Relaxed structures from a DFT study of an adatom of Au on free-standing monolayer 2H-WS2

They can include metastable forms and reference structures, such as a clean host or a free molecule. Learned potentials proposed many of the starting structures, and made any amorphous part.

A slab (AuS72W36, charge -1, net moment 2 μB), relaxed in r2SCAN+rVV10:
109
Lattice="19.0199 0 0 -9.5099 16.4717 0 0 0 19" pbc="T T F"
S 0.002 1.831 6.797
S 3.171 1.832 6.796
S 6.341 1.83 6.796
S 9.512 1.83 6.796
S 12.68 1.831 6.796
S 15.85 1.831 6.796
S -1.584 4.576 6.797
S 1.586 4.575 6.796
S 4.756 4.576 6.796
S 7.925 4.575 6.796
S 11.096 4.574 6.796
S 14.267 4.576 6.796
S -3.169 7.32 6.796
S 0.002 7.321 6.797
S 3.17 7.321 6.797
S 6.34 7.319 6.796
S 9.512 7.32 6.796
S 12.681 7.32 6.796
S -4.753 10.066 6.797
S -1.584 10.066 6.796
S 1.586 10.065 6.797
S 4.757 10.066 6.797
S 7.923 10.063 6.792
S 11.099 10.062 6.792
S -6.335 12.811 6.792
S -3.168 12.81 6.796
S 0.002 12.811 6.796
S 3.169 12.811 6.796
S 6.337 12.81 6.792
S 9.512 12.811 6.793
S -7.922 15.56 6.792
S -4.753 15.557 6.796
S -1.584 15.557 6.796
S 1.586 15.556 6.796
S 4.756 15.557 6.796
S 7.924 15.561 6.792
W 9.511 10.971 8.35
W 7.918 13.731 8.35
W 0.001 -0.001 8.356
W 3.171 0.001 8.355
W 6.342 0 8.356
W 9.511 0 8.356
W 12.68 0 8.356
W 15.85 0.001 8.355
W -1.584 2.746 8.356
W 1.586 2.746 8.356
W 4.757 2.745 8.356
W 7.926 2.745 8.356
W 11.096 2.745 8.356
W 14.266 2.746 8.356
W -3.169 5.49 8.357
W 0.001 5.49 8.357
W 3.171 5.49 8.357
W 6.341 5.49 8.356
W 9.511 5.49 8.356
W 12.681 5.49 8.356
W -4.754 8.235 8.356
W -1.584 8.236 8.357
W 1.586 8.236 8.357
W 4.756 8.236 8.356
W 7.925 8.235 8.355
W 11.097 8.235 8.355
W -6.34 10.982 8.356
W -3.169 10.981 8.356
W 0.001 10.981 8.357
W 3.171 10.981 8.356
W 6.342 10.981 8.356
W -7.915 13.731 8.35
W -4.753 13.726 8.355
W -1.583 13.727 8.356
W 1.585 13.727 8.356
W 4.755 13.726 8.355
S 0.002 1.83 9.916
S 3.171 1.831 9.916
S 6.341 1.829 9.916
S 9.512 1.83 9.916
S 12.68 1.83 9.916
S 15.85 1.83 9.916
S -1.584 4.576 9.917
S 1.586 4.575 9.917
S 4.757 4.576 9.916
S 7.926 4.575 9.916
S 11.096 4.574 9.916
S 14.267 4.576 9.916
S -3.169 7.32 9.917
S 0.002 7.321 9.917
S 3.171 7.321 9.917
S 6.341 7.319 9.916
S 9.512 7.32 9.915
S 12.681 7.32 9.916
S -4.754 10.066 9.916
S -1.585 10.066 9.917
S 1.586 10.065 9.917
S 4.758 10.067 9.916
S 7.925 10.065 9.916
S 11.096 10.064 9.916
S -6.338 12.812 9.917
S -3.168 12.81 9.916
S 0.002 12.811 9.916
S 3.17 12.812 9.916
S 6.339 12.811 9.916
S 9.512 12.811 9.879
S -7.923 15.557 9.917
S -4.753 15.557 9.915
S -1.584 15.557 9.916
S 1.586 15.556 9.916
S 4.756 15.557 9.915
S 7.924 15.558 9.916
Au 9.514 12.816 12.208

A slab (AuS72W36, charge -1), relaxed in HSE06:
109
Lattice="18.9535 0 0 -9.4768 16.4142 0 0 0 19" pbc="T T F"
S 0.001 1.809 6.814
S 3.157 1.82 6.799
S 6.317 1.823 6.796
S 9.477 1.822 6.795
S 12.637 1.823 6.795
S 15.798 1.82 6.797
S -1.577 4.553 6.803
S 1.577 4.553 6.804
S 4.736 4.559 6.797
S 7.896 4.56 6.795
S 11.058 4.56 6.794
S 14.218 4.56 6.796
S -3.158 7.296 6.8
S 0 7.294 6.802
S 3.158 7.296 6.801
S 6.316 7.297 6.797
S 9.477 7.296 6.795
S 12.637 7.297 6.796
S -4.743 10.036 6.804
S -1.581 10.032 6.803
S 1.58 10.032 6.803
S 4.742 10.036 6.804
S 7.899 10.035 6.798
S 11.054 10.035 6.798
S -6.331 12.774 6.814
S -3.165 12.768 6.804
S 0 12.766 6.801
S 3.165 12.768 6.804
S 6.331 12.774 6.814
S 9.476 12.785 6.809
S -7.913 15.493 6.81
S -4.743 15.502 6.799
S -1.58 15.5 6.798
S 1.58 15.5 6.797
S 4.743 15.502 6.797
S 7.914 15.493 6.808
W 9.476 10.954 8.347
W -6.327 16.409 8.348
W 6.328 16.408 8.346
W 6.318 0 8.354
W 9.477 -0.001 8.354
W 12.636 0 8.353
W 1.583 2.73 8.363
W 4.739 2.736 8.354
W 7.898 2.736 8.352
W 11.056 2.736 8.351
W 14.216 2.735 8.352
W 17.372 2.73 8.362
W -3.158 5.47 8.357
W 0 5.469 8.36
W 3.158 5.47 8.357
W 6.317 5.472 8.354
W 9.477 5.471 8.352
W 12.637 5.472 8.353
W -4.739 8.208 8.357
W -1.58 8.207 8.359
W 1.579 8.207 8.359
W 4.739 8.208 8.357
W 7.897 8.206 8.353
W 11.056 8.207 8.353
W -3.161 10.944 8.361
W 0 10.943 8.36
W 3.16 10.944 8.361
W 6.325 10.943 8.362
W 12.628 10.943 8.363
W -4.742 13.683 8.364
W -1.58 13.678 8.358
W 1.581 13.679 8.358
W 4.742 13.684 8.362
W 7.909 13.686 8.389
W 11.044 13.685 8.389
W 9.476 16.401 8.389
S 0 1.828 9.931
S 3.163 1.817 9.917
S 6.319 1.824 9.91
S 9.477 1.825 9.91
S 12.636 1.824 9.909
S 15.791 1.815 9.915
S -1.581 4.556 9.917
S 1.581 4.557 9.917
S 4.739 4.558 9.914
S 7.898 4.559 9.91
S 11.056 4.559 9.91
S 14.215 4.558 9.913
S -3.16 7.294 9.915
S 0 7.295 9.917
S 3.16 7.295 9.915
S 6.32 7.295 9.913
S 9.477 7.294 9.909
S 12.634 7.295 9.913
S -4.742 10.031 9.917
S -1.58 10.031 9.918
S 1.58 10.031 9.918
S 4.742 10.031 9.917
S 7.906 10.031 9.915
S 11.047 10.031 9.916
S -6.315 12.764 9.932
S -3.161 12.769 9.918
S 0 12.768 9.916
S 3.161 12.77 9.917
S 6.315 12.765 9.931
S -4.743 15.51 9.917
S -1.58 15.504 9.914
S 1.581 15.504 9.913
S 4.744 15.51 9.915
S 9.476 12.783 9.961
S -7.91 15.495 9.961
S 7.912 15.494 9.961
Au 9.453 14.586 12.206

A slab (AuS72W36, charge +1), relaxed in HSE06:
109
Lattice="18.9535 0 0 -9.4768 16.4142 0 0 0 19" pbc="T T F"
S -0.004 1.831 6.845
S 3.163 1.831 6.845
S 6.32 1.825 6.847
S 9.478 1.825 6.843
S 12.635 1.825 6.843
S 15.793 1.825 6.847
S -1.581 4.563 6.844
S 1.58 4.561 6.846
S 4.741 4.563 6.845
S 7.899 4.56 6.844
S 11.056 4.559 6.843
S 14.214 4.56 6.843
S -3.159 7.295 6.843
S 0 7.296 6.843
S 3.159 7.296 6.843
S 6.318 7.295 6.843
S 9.477 7.294 6.844
S 12.635 7.294 6.843
S -4.737 10.027 6.845
S -1.579 10.03 6.843
S 1.58 10.031 6.842
S 4.738 10.03 6.843
S 7.896 10.027 6.845
S 11.056 10.029 6.847
S -6.314 12.759 6.845
S -3.157 12.766 6.846
S 0.001 12.766 6.843
S 3.158 12.766 6.843
S 6.317 12.766 6.846
S 9.473 12.759 6.845
S -4.73 15.502 6.845
S -1.575 15.503 6.844
S 1.58 15.503 6.843
S 4.735 15.502 6.844
S 7.889 15.502 6.845
S -7.897 15.502 6.866
W 3.183 0.014 8.407
W 6.325 -0.001 8.406
W 9.479 0.001 8.402
W 12.633 0.001 8.402
W 15.788 -0.001 8.405
W 18.929 0.014 8.406
W -1.582 2.742 8.406
W 1.579 2.738 8.406
W 4.741 2.742 8.406
W 7.9 2.737 8.404
W 11.056 2.736 8.402
W 14.213 2.737 8.403
W -3.161 5.473 8.402
W -0.001 5.474 8.403
W 3.16 5.474 8.403
W 6.32 5.473 8.403
W 9.478 5.471 8.403
W 12.635 5.471 8.402
W -4.738 8.204 8.402
W -1.579 8.207 8.402
W 1.58 8.207 8.401
W 4.739 8.207 8.402
W 7.897 8.204 8.403
W 11.056 8.204 8.404
W -6.313 10.937 8.406
W -3.157 10.94 8.403
W 0.001 10.943 8.401
W 3.159 10.942 8.401
W 6.316 10.94 8.403
W 9.473 10.937 8.406
W -4.736 13.677 8.406
W -1.576 13.678 8.403
W 1.58 13.679 8.402
W 4.736 13.678 8.403
W 7.895 13.677 8.406
W 11.056 13.65 8.408
S -7.897 15.503 9.898
S -0.006 1.837 9.963
S 3.165 1.837 9.963
S 6.323 1.827 9.963
S 9.479 1.825 9.962
S 12.634 1.825 9.962
S 15.789 1.827 9.962
S -1.582 4.567 9.962
S 1.58 4.566 9.962
S 4.741 4.567 9.962
S 7.899 4.561 9.962
S 11.056 4.559 9.961
S 14.214 4.561 9.962
S -3.159 7.295 9.961
S 0 7.297 9.961
S 3.159 7.297 9.961
S 6.318 7.295 9.961
S 9.477 7.293 9.962
S 12.636 7.293 9.962
S -4.733 10.024 9.962
S -1.577 10.03 9.961
S 1.58 10.031 9.96
S 4.736 10.03 9.961
S 7.892 10.024 9.962
S 11.056 10.025 9.963
S -6.308 12.754 9.963
S -3.153 12.763 9.961
S 0.002 12.765 9.961
S 3.157 12.765 9.961
S 6.312 12.763 9.962
S 9.468 12.754 9.963
S -4.723 15.501 9.963
S -1.571 15.501 9.962
S 1.58 15.502 9.961
S 4.73 15.501 9.962
S 7.882 15.501 9.963
Au -7.898 15.506 12.158

A slab (AuS72W36, net moment 1 μB), relaxed in HSE06:
109
Lattice="18.9535 0 0 -9.4768 16.4142 0 0 0 19" pbc="T T F"
S 0 1.823 6.827
S 3.159 1.824 6.824
S 6.319 1.824 6.824
S 9.477 1.824 6.825
S 12.635 1.824 6.825
S 15.794 1.824 6.825
S -1.579 4.559 6.827
S 1.579 4.559 6.826
S 4.738 4.56 6.825
S 7.898 4.56 6.825
S 11.057 4.56 6.825
S 14.215 4.56 6.826
S -3.159 7.296 6.827
S 0 7.295 6.827
S 3.159 7.296 6.826
S 6.317 7.295 6.825
S 9.477 7.295 6.826
S 12.636 7.295 6.826
S -4.739 10.031 6.828
S -1.58 10.031 6.828
S 1.579 10.031 6.827
S 4.739 10.031 6.827
S 7.898 10.031 6.826
S 11.056 10.031 6.826
S -6.319 12.767 6.828
S -3.16 12.766 6.827
S 0 12.766 6.827
S 3.16 12.766 6.827
S 6.318 12.767 6.828
S 9.477 12.768 6.827
S -7.899 15.501 6.826
S -4.738 15.502 6.825
S -1.579 15.501 6.825
S 1.579 15.502 6.825
S 4.738 15.502 6.825
S 7.899 15.501 6.826
W 0 -0.002 8.387
W 3.16 0.001 8.38
W 6.319 0 8.382
W 9.477 0 8.383
W 12.635 0 8.383
W 15.794 0.001 8.381
W -1.58 2.735 8.385
W 1.58 2.735 8.384
W 4.739 2.736 8.382
W 7.898 2.736 8.383
W 11.056 2.736 8.383
W 14.215 2.736 8.383
W -3.159 5.471 8.385
W 0 5.471 8.385
W 3.159 5.471 8.384
W 6.318 5.471 8.383
W 9.477 5.471 8.383
W 12.636 5.471 8.384
W -4.739 8.207 8.385
W -1.58 8.207 8.385
W 1.579 8.207 8.385
W 4.738 8.207 8.384
W 7.897 8.206 8.384
W 11.056 8.206 8.384
W -6.319 10.943 8.386
W -3.159 10.943 8.386
W 0 10.943 8.385
W 3.159 10.943 8.385
W 6.319 10.943 8.385
W 9.477 10.942 8.382
W -7.899 13.679 8.387
W -4.739 13.679 8.385
W -1.58 13.679 8.384
W 1.579 13.679 8.384
W 4.739 13.679 8.385
W 7.898 13.679 8.387
S 0 1.825 9.944
S 3.161 1.824 9.941
S 6.318 1.824 9.94
S 9.477 1.824 9.941
S 12.635 1.824 9.941
S 15.793 1.824 9.941
S -1.58 4.559 9.942
S 1.58 4.559 9.942
S 4.739 4.559 9.941
S 7.897 4.559 9.941
S 11.056 4.559 9.941
S 14.215 4.559 9.942
S -3.159 7.295 9.943
S 0 7.295 9.943
S 3.159 7.295 9.942
S 6.318 7.294 9.942
S 9.477 7.294 9.942
S 12.635 7.294 9.943
S -4.739 10.031 9.943
S -1.58 10.031 9.944
S 1.579 10.031 9.943
S 4.739 10.031 9.943
S 7.898 10.029 9.942
S 11.055 10.03 9.943
S -6.317 12.767 9.945
S -3.159 12.767 9.943
S 0 12.767 9.943
S 3.159 12.767 9.942
S 6.317 12.766 9.944
S 9.476 12.777 9.948
S -7.903 15.499 9.947
S -4.737 15.504 9.941
S -1.579 15.503 9.941
S 1.579 15.503 9.942
S 4.738 15.504 9.941
S 7.905 15.498 9.948
Au 9.463 14.581 12.176

A slab (AuS72W36, net moment 1 μB), relaxed in HSE06:
109
Lattice="18.9535 0 0 -9.4768 16.4142 0 0 0 19" pbc="T T F"
S 0.001 1.823 6.745
S 3.159 1.824 6.744
S 6.318 1.823 6.743
S 9.477 1.823 6.743
S 12.636 1.824 6.744
S 15.794 1.823 6.746
S -1.579 4.558 6.745
S 1.58 4.559 6.744
S 4.738 4.559 6.743
S 7.897 4.559 6.743
S 11.056 4.559 6.743
S 14.215 4.559 6.744
S -3.159 7.294 6.744
S 0 7.294 6.744
S 3.159 7.295 6.743
S 6.318 7.295 6.743
S 9.477 7.295 6.743
S 12.636 7.295 6.743
S -4.739 10.031 6.744
S -1.579 10.031 6.743
S 1.58 10.031 6.744
S 4.738 10.03 6.744
S 7.897 10.03 6.744
S 11.056 10.03 6.744
S -6.319 12.767 6.745
S -3.159 12.766 6.743
S 0 12.766 6.743
S 3.16 12.767 6.745
S 6.319 12.766 6.746
S 9.476 12.766 6.746
S -7.897 15.503 6.745
S -4.738 15.502 6.744
S -1.579 15.502 6.743
S 1.579 15.502 6.744
S 4.739 15.503 6.746
S 7.897 15.502 6.747
W 0.003 0.001 8.305
W 3.16 0 8.302
W 6.318 0 8.301
W 9.476 0 8.301
W 12.634 0 8.302
W 15.792 0.001 8.305
W -1.579 2.735 8.304
W 1.581 2.737 8.302
W 4.739 2.736 8.301
W 7.897 2.735 8.301
W 11.056 2.736 8.301
W 14.214 2.737 8.302
W -3.159 5.471 8.302
W 0 5.471 8.302
W 3.159 5.471 8.301
W 6.318 5.471 8.301
W 9.477 5.471 8.301
W 12.635 5.471 8.301
W -4.738 8.207 8.301
W -1.579 8.207 8.302
W 1.579 8.207 8.301
W 4.738 8.206 8.301
W 7.897 8.206 8.301
W 11.056 8.206 8.301
W -6.318 10.942 8.302
W -3.159 10.943 8.301
W 0 10.943 8.301
W 3.159 10.942 8.302
W 6.317 10.941 8.303
W 9.477 10.941 8.303
W -7.898 13.679 8.304
W -4.738 13.678 8.302
W -1.579 13.678 8.301
W 1.579 13.678 8.302
W 4.739 13.679 8.304
W 7.897 13.675 8.305
S 0.002 1.827 9.864
S 3.161 1.825 9.86
S 6.318 1.824 9.859
S 9.476 1.824 9.859
S 12.634 1.825 9.86
S 15.792 1.827 9.864
S -1.579 4.56 9.861
S 1.58 4.56 9.86
S 4.739 4.559 9.859
S 7.897 4.559 9.859
S 11.056 4.559 9.859
S 14.214 4.56 9.86
S -3.159 7.295 9.86
S 0 7.295 9.86
S 3.159 7.295 9.86
S 6.318 7.294 9.859
S 9.477 7.294 9.859
S 12.636 7.295 9.86
S -4.738 10.03 9.86
S -1.579 10.031 9.86
S 1.579 10.03 9.86
S 4.738 10.029 9.86
S 7.897 10.029 9.86
S 11.057 10.029 9.86
S -6.317 12.766 9.861
S -3.159 12.766 9.86
S 0 12.766 9.86
S 3.158 12.766 9.861
S 6.316 12.763 9.863
S 9.479 12.763 9.863
S -7.893 15.502 9.864
S -4.737 15.502 9.86
S -1.579 15.502 9.859
S 1.578 15.502 9.86
S 4.734 15.502 9.864
S 7.897 15.503 9.852
Au 7.903 15.525 12.257

A slab (AuS72W36, charge -1), relaxed in HSE06:
109
Lattice="18.9535 0 0 -9.4768 16.4142 0 0 0 19" pbc="T T F"
S -0.012 1.828 6.801
S 3.144 1.817 6.817
S 6.301 1.828 6.801
S 9.461 1.831 6.798
S 12.621 1.831 6.796
S 15.781 1.831 6.798
S -1.591 4.568 6.799
S 1.567 4.561 6.806
S 4.722 4.561 6.806
S 7.88 4.568 6.799
S 11.041 4.568 6.796
S 14.202 4.568 6.796
S -3.172 7.306 6.799
S -0.013 7.304 6.803
S 3.145 7.302 6.805
S 6.303 7.304 6.803
S 9.461 7.306 6.799
S 12.621 7.305 6.798
S -4.755 10.043 6.801
S -1.598 10.045 6.807
S 1.564 10.04 6.805
S 4.725 10.04 6.805
S 7.887 10.044 6.806
S 11.044 10.044 6.801
S -6.332 12.793 6.811
S -3.186 12.782 6.817
S -0.021 12.776 6.806
S 3.145 12.774 6.803
S 6.31 12.776 6.806
S 9.475 12.782 6.817
S -7.895 15.501 6.81
S -4.768 15.501 6.811
S -1.598 15.51 6.801
S 1.564 15.508 6.799
S 4.725 15.508 6.799
S 7.888 15.51 6.801
W 6.294 0.003 8.35
W 9.462 0.008 8.356
W 12.621 0.007 8.356
W 15.78 0.008 8.356
W 18.949 0.003 8.35
W 1.563 2.738 8.366
W 4.726 2.738 8.366
W 7.883 2.744 8.355
W 11.042 2.744 8.353
W 14.201 2.744 8.354
W 17.36 2.744 8.355
W -0.014 5.479 8.36
W 3.145 5.478 8.363
W 6.303 5.479 8.36
W 9.462 5.48 8.356
W 12.621 5.479 8.353
W 15.781 5.48 8.356
W -1.594 8.216 8.36
W 1.565 8.215 8.362
W 4.724 8.215 8.362
W 7.884 8.217 8.36
W 11.042 8.216 8.356
W 14.201 8.215 8.356
W -3.18 10.952 8.366
W -0.016 10.952 8.363
W 3.145 10.951 8.362
W 6.305 10.952 8.363
W 9.469 10.952 8.366
W 12.621 10.962 8.35
W -7.899 13.694 8.391
W -4.765 13.694 8.392
W -1.598 13.692 8.366
W 1.564 13.687 8.36
W 4.725 13.687 8.36
W 7.887 13.692 8.366
W -6.332 16.408 8.391
S -0.019 1.825 9.918
S 3.145 1.835 9.935
S 6.308 1.825 9.918
S 9.463 1.833 9.911
S 12.621 1.833 9.912
S 15.78 1.832 9.911
S -1.595 4.566 9.915
S 1.564 4.565 9.92
S 4.726 4.565 9.919
S 7.884 4.566 9.915
S 11.043 4.567 9.912
S 14.2 4.567 9.912
S -3.175 7.304 9.915
S -0.016 7.303 9.918
S 3.145 7.303 9.92
S 6.305 7.303 9.918
S 9.464 7.304 9.915
S 12.621 7.302 9.911
S -4.762 10.039 9.919
S -1.597 10.039 9.919
S 1.565 10.039 9.92
S 4.725 10.039 9.92
S 7.886 10.039 9.92
S 11.051 10.039 9.919
S -3.17 12.773 9.935
S -0.016 12.778 9.919
S 3.145 12.776 9.918
S 6.305 12.778 9.92
S 9.46 12.773 9.935
S -1.598 15.518 9.919
S 1.564 15.512 9.915
S 4.725 15.512 9.915
S 7.887 15.518 9.918
S -6.332 12.791 9.964
S -7.898 15.503 9.964
S -4.766 15.503 9.964
Au -6.334 14.604 12.204

A slab (AuS72W36, charge +1), relaxed in rev-vdW-DF2:
109
Lattice="19.0394 0 0 -9.5197 16.4886 0 0 0 19" pbc="T T F"
S 0.003 1.84 6.838
S 3.174 1.833 6.84
S 6.347 1.833 6.835
S 9.519 1.833 6.835
S 12.691 1.833 6.84
S 15.862 1.84 6.838
S -1.587 4.581 6.84
S 1.588 4.583 6.838
S 4.761 4.58 6.835
S 7.933 4.58 6.834
S 11.105 4.58 6.835
S 14.277 4.583 6.838
S -3.174 7.329 6.835
S 0 7.329 6.835
S 3.174 7.328 6.835
S 6.347 7.327 6.835
S 9.519 7.327 6.835
S 12.692 7.328 6.835
S -4.76 10.076 6.835
S -1.587 10.076 6.834
S 1.586 10.076 6.835
S 4.758 10.073 6.838
S 7.933 10.075 6.84
S 11.108 10.073 6.838
S -6.345 12.824 6.84
S -3.173 12.824 6.835
S -0.001 12.824 6.835
S 3.172 12.823 6.84
S 6.341 12.817 6.838
S 9.525 12.817 6.838
S -7.924 15.571 6.838
S -4.756 15.573 6.838
S -1.587 15.573 6.835
S 1.583 15.573 6.838
S 4.75 15.571 6.838
S 7.933 15.572 6.85
W 0.024 0.014 8.416
W 3.18 -0.002 8.416
W 6.349 0.002 8.412
W 9.517 0.002 8.412
W 12.685 -0.001 8.417
W 15.842 0.014 8.416
W 4.762 2.749 8.413
W 7.933 2.749 8.411
W 11.104 2.749 8.413
W -1.587 2.751 8.417
W 1.589 2.755 8.416
W 14.277 2.755 8.416
W -3.175 5.499 8.413
W 0.001 5.499 8.413
W 3.176 5.497 8.412
W 6.347 5.496 8.411
W 9.519 5.496 8.411
W 12.69 5.497 8.412
W -4.76 8.244 8.411
W -1.587 8.245 8.411
W 1.587 8.244 8.411
W 4.76 8.241 8.412
W 7.933 8.241 8.413
W 11.106 8.241 8.412
W -6.345 10.99 8.413
W -3.173 10.992 8.411
W -0.001 10.992 8.411
W 3.171 10.99 8.413
W 6.342 10.987 8.417
W 9.524 10.987 8.417
W -7.931 13.739 8.417
W -4.757 13.74 8.413
W -1.587 13.741 8.411
W 1.583 13.74 8.413
W 4.757 13.739 8.418
W 7.933 13.712 8.416
S 7.933 15.572 9.904
S 0.006 1.844 9.991
S 3.179 1.835 9.99
S 6.349 1.833 9.988
S 9.517 1.833 9.988
S 12.687 1.835 9.99
S 15.86 1.844 9.99
S -1.587 4.587 9.99
S 1.59 4.588 9.989
S 4.762 4.581 9.988
S 7.933 4.58 9.987
S 11.104 4.581 9.988
S 14.276 4.589 9.989
S -3.173 7.331 9.988
S 0 7.331 9.988
S 3.173 7.328 9.988
S 6.346 7.325 9.988
S 9.52 7.325 9.988
S 12.693 7.328 9.988
S -4.757 10.075 9.988
S -1.587 10.076 9.987
S 1.584 10.075 9.988
S 4.754 10.069 9.99
S 7.933 10.07 9.99
S 11.112 10.069 9.989
S -6.34 12.821 9.99
S -3.171 12.823 9.988
S -0.003 12.823 9.988
S 3.167 12.821 9.99
S 6.339 12.813 9.99
S 9.527 12.813 9.99
S -7.919 15.572 9.991
S -4.751 15.571 9.989
S -1.587 15.572 9.988
S 1.577 15.571 9.99
S 4.746 15.572 9.991
Au 7.926 15.566 12.166

A slab (AuS162W81, charge +1), relaxed in r2SCAN+rVV10:
244
Lattice="28.5298 0 0 -14.2649 24.7075 0 0 0 19" pbc="T T F"
S 0.005 1.842 6.875
S 3.175 1.833 6.883
S 6.344 1.833 6.881
S 9.512 1.833 6.882
S 12.68 1.834 6.882
S 15.848 1.833 6.882
S 19.016 1.833 6.882
S 22.185 1.832 6.884
S 25.354 1.842 6.875
S -1.585 4.579 6.879
S 1.59 4.581 6.879
S 4.76 4.577 6.881
S 7.929 4.577 6.883
S 11.096 4.577 6.885
S 14.264 4.577 6.885
S 17.431 4.577 6.884
S 20.6 4.577 6.881
S 23.77 4.58 6.879
S -3.172 7.322 6.874
S 0.002 7.322 6.874
S 3.174 7.322 6.877
S 6.344 7.321 6.881
S 9.512 7.321 6.885
S 12.68 7.321 6.886
S 15.847 7.32 6.885
S 19.015 7.321 6.881
S 22.185 7.322 6.877
S -4.758 10.065 6.871
S -1.585 10.065 6.869
S 1.588 10.065 6.872
S 4.759 10.065 6.876
S 7.928 10.064 6.882
S 11.096 10.064 6.885
S 14.263 10.064 6.885
S 17.431 10.064 6.881
S 20.601 10.065 6.876
S -6.343 12.81 6.87
S -3.171 12.81 6.867
S 0.001 12.81 6.867
S 3.173 12.81 6.871
S 6.343 12.809 6.877
S 9.512 12.808 6.882
S 12.68 12.807 6.884
S 15.848 12.808 6.881
S 19.017 12.809 6.876
S -7.927 15.555 6.871
S -4.756 15.556 6.867
S -1.585 15.557 6.866
S 1.587 15.556 6.868
S 4.757 15.555 6.873
S 7.926 15.552 6.878
S 11.095 15.551 6.882
S 14.264 15.551 6.881
S 17.434 15.552 6.877
S -9.51 18.3 6.874
S -6.34 18.302 6.87
S -3.17 18.303 6.868
S 0.001 18.303 6.868
S 3.171 18.302 6.872
S 6.34 18.3 6.876
S 9.507 18.295 6.881
S 12.679 18.296 6.883
S 15.852 18.295 6.88
S -11.092 21.045 6.879
S -7.923 21.048 6.874
S -4.754 21.05 6.872
S 1.585 21.05 6.873
S 4.753 21.048 6.876
S 7.921 21.045 6.881
S 11.087 21.036 6.875
S 14.273 21.036 6.875
S -1.585 21.05 6.872
S -12.667 23.791 6.875
S -9.503 23.794 6.879
S -6.337 23.795 6.877
S -3.169 23.796 6.877
S -0.001 23.796 6.878
S 3.167 23.795 6.879
S 6.333 23.794 6.881
S 9.496 23.791 6.875
S 12.68 23.792 6.883
W 0.026 0.015 8.435
W 3.178 -0.002 8.444
W 6.345 0.002 8.442
W 9.512 0.001 8.442
W 12.68 0.001 8.442
W 15.847 0.001 8.443
W 19.014 0.002 8.444
W 22.181 -0.002 8.445
W 25.334 0.015 8.435
W -1.585 2.749 8.441
W 4.759 2.748 8.444
W 7.928 2.747 8.445
W 11.096 2.747 8.446
W 14.264 2.747 8.447
W 17.432 2.747 8.446
W 20.601 2.748 8.445
W 1.588 2.753 8.443
W 23.772 2.753 8.444
W -3.172 5.495 8.44
W 0.002 5.495 8.44
W 3.174 5.494 8.442
W 6.343 5.492 8.445
W 9.511 5.491 8.448
W 12.68 5.491 8.449
W 15.848 5.491 8.448
W 19.017 5.492 8.445
W 22.185 5.494 8.442
W -4.757 8.237 8.437
W -1.585 8.237 8.435
W 1.586 8.237 8.437
W 4.757 8.237 8.441
W 7.926 8.236 8.446
W 11.095 8.235 8.449
W 14.264 8.235 8.449
W 17.433 8.236 8.446
W 20.602 8.237 8.441
W -6.341 10.981 8.435
W -3.171 10.981 8.431
W 0 10.981 8.432
W 3.171 10.981 8.436
W 6.341 10.98 8.441
W 9.511 10.98 8.446
W 12.68 10.979 8.448
W 15.849 10.979 8.446
W 19.019 10.98 8.44
W -7.926 13.725 8.435
W -4.755 13.726 8.43
W -1.585 13.726 8.428
W 1.585 13.726 8.431
W 4.755 13.725 8.436
W 7.925 13.724 8.442
W 11.095 13.723 8.446
W 14.265 13.723 8.445
W 17.435 13.724 8.441
W -9.509 16.469 8.437
W -6.34 16.471 8.432
W -3.17 16.472 8.429
W 0 16.472 8.429
W 3.17 16.471 8.433
W 6.339 16.469 8.439
W 9.509 16.466 8.443
W 12.68 16.467 8.445
W 15.851 16.466 8.442
W -11.092 19.213 8.44
W -7.924 19.216 8.435
W -4.754 19.217 8.432
W -1.585 19.217 8.431
W 1.584 19.217 8.433
W 4.753 19.216 8.437
W 7.922 19.213 8.442
W 11.089 19.21 8.445
W 14.27 19.21 8.444
W 12.68 21.932 8.434
W -12.677 21.96 8.441
W -9.505 21.962 8.44
W -6.338 21.963 8.437
W -3.169 21.963 8.436
W -0.001 21.963 8.437
W 3.168 21.963 8.439
W 6.335 21.962 8.442
W 9.507 21.96 8.443
S 12.68 23.792 9.904
S 0.005 1.84 10.001
S 3.175 1.833 10.005
S 6.344 1.831 10.007
S 9.511 1.829 10.008
S 12.68 1.829 10.008
S 15.848 1.829 10.009
S 19.016 1.831 10.008
S 22.185 1.833 10.006
S 25.355 1.84 10.002
S -1.585 4.583 10.002
S 1.588 4.585 10.004
S 4.757 4.578 10.007
S 7.926 4.576 10.009
S 11.095 4.575 10.011
S 14.264 4.575 10.012
S 17.434 4.576 10.01
S 20.602 4.579 10.007
S 23.772 4.585 10.004
S -3.17 7.326 10
S 0 7.326 10
S 3.171 7.325 10.003
S 6.34 7.323 10.007
S 9.51 7.321 10.011
S 12.68 7.321 10.013
S 15.85 7.321 10.011
S 19.02 7.323 10.007
S 22.189 7.326 10.003
S -4.754 10.069 9.997
S -1.585 10.069 9.995
S 1.584 10.069 9.997
S 4.754 10.068 10.002
S 7.924 10.066 10.008
S 11.094 10.066 10.011
S 14.265 10.066 10.011
S 17.436 10.067 10.007
S 20.606 10.068 10.002
S -6.338 12.812 9.996
S -3.17 12.813 9.992
S -0.001 12.813 9.993
S 3.168 12.812 9.997
S 6.337 12.811 10.003
S 9.508 12.81 10.008
S 12.68 12.81 10.01
S 15.852 12.81 10.007
S 19.022 12.811 10.002
S -7.922 15.555 9.997
S -4.753 15.556 9.992
S -1.585 15.556 9.991
S 1.583 15.556 9.994
S 4.752 15.555 9.999
S 7.921 15.553 10.004
S 11.094 15.553 10.008
S 14.267 15.553 10.007
S 17.439 15.553 10.003
S -9.505 18.299 10
S -6.337 18.3 9.995
S -3.169 18.3 9.993
S -0.001 18.3 9.994
S 3.167 18.3 9.997
S 6.335 18.299 10.002
S 9.503 18.294 10.005
S 12.68 18.296 10.005
S 15.857 18.294 10.004
S -11.088 21.043 10.002
S -7.92 21.044 10
S -4.753 21.045 9.998
S -1.585 21.045 9.997
S 1.582 21.045 9.999
S 4.75 21.044 10.002
S 7.919 21.043 10.004
S 11.089 21.038 10.002
S 14.271 21.038 10.002
S -12.669 23.791 10.001
S -9.5 23.79 10.004
S -6.336 23.791 10.003
S -3.169 23.79 10.003
S -0.002 23.79 10.004
S 3.165 23.791 10.005
S 6.33 23.79 10.006
S 9.5 23.792 10.002
Au 12.677 23.789 12.134
